Relaxed structures: R3m GeTe(11-20) on Fm-3m PbSe(110)

1 cell of GeTe(11-20) on 1 of PbSe(110), with [1-10-1] along [1-10]; the film is strained by +4.0% and −1.0% in the plane and −0.4% along its normal. The learned potential PET-MAD placed the film on the substrate, for up to three pairs of terminations. DFT then relaxed up to 6 Å on each side of the interface, with the rest of the substrate held and the rest of the film rigid, and the same atoms of each slab alone.

The interface (11 Ge, 11 Pb, 11 Se and 11 Te atoms), relaxed in r2SCAN+rVV10:
44
Lattice="4.3452 0 0 0 6.145 0 0 0 60.48" pbc="T T F"
Pb 0.002 0.197 7.891
Se 4.342 2.986 7.853
Pb 2.17 3.083 9.796
Se 2.174 6.138 9.821
Pb 0.001 0.026 12.204
Se 0.002 3.039 12.205
Se 2.173 0 14.286
Pb 2.173 3.072 14.286
Pb 0 0 16.459
Se 0 3.072 16.459
Se 2.173 0 18.632
Pb 2.173 3.072 18.632
Pb 0 0 20.804
Se 0 3.072 20.804
Se 2.173 0 22.977
Pb 2.173 3.072 22.977
Pb 0.048 0.003 25.142
Se 4.312 3.098 25.192
Se 2.197 0.043 27.292
Pb 2.273 3.073 27.382
Pb 0.157 6.127 29.45
Se 4.292 3.125 29.619
Ge 2.6 3.055 31.63
Te 2.274 0.198 31.777
Te 0.124 3.241 33.742
Ge 0.352 6.118 33.82
Ge 2.6 3.047 35.848
Te 2.317 0.172 35.867
Ge 0.45 0.021 37.935
Te 0.139 3.23 37.937
Te 2.312 0.157 40.017
Ge 2.623 3.094 40.015
Ge 0.45 0.021 42.094
Te 0.139 3.23 42.096
Te 2.312 0.157 44.176
Ge 2.623 3.094 44.174
Ge 0.45 0.021 46.254
Te 0.139 3.23 46.256
Ge 2.51 2.941 48.231
Te 2.314 0.21 48.318
Te 0.073 3.278 50.534
Ge 0.226 0.04 50.701
Ge 2.284 2.953 52.335
Te 2.287 0.246 52.566

The strained slab of R3m GeTe(11-20) alone (11 Ge and 11 Te atoms), relaxed in r2SCAN+rVV10:
22
Lattice="4.3452 0 0 0 6.145 0 0 0 34.56" pbc="T T F"
Te 2.255 0.221 6.884
Ge 2.238 2.876 7.092
Ge 0.201 0.002 8.752
Te 0.035 3.24 8.891
Te 2.286 0.199 11.033
Ge 2.487 2.918 11.159
Ge 0.444 0.017 13.119
Te 0.133 3.225 13.121
Te 2.306 0.153 15.201
Ge 2.616 3.089 15.199
Ge 0.444 0.017 17.279
Te 0.133 3.225 17.281
Te 2.306 0.153 19.361
Ge 2.616 3.089 19.359
Ge 0.444 0.017 21.439
Te 0.133 3.225 21.44
Ge 2.504 2.937 23.416
Te 2.308 0.206 23.502
Te 0.067 3.274 25.718
Ge 0.22 0.036 25.885
Ge 2.277 2.948 27.519
Te 2.28 0.242 27.751
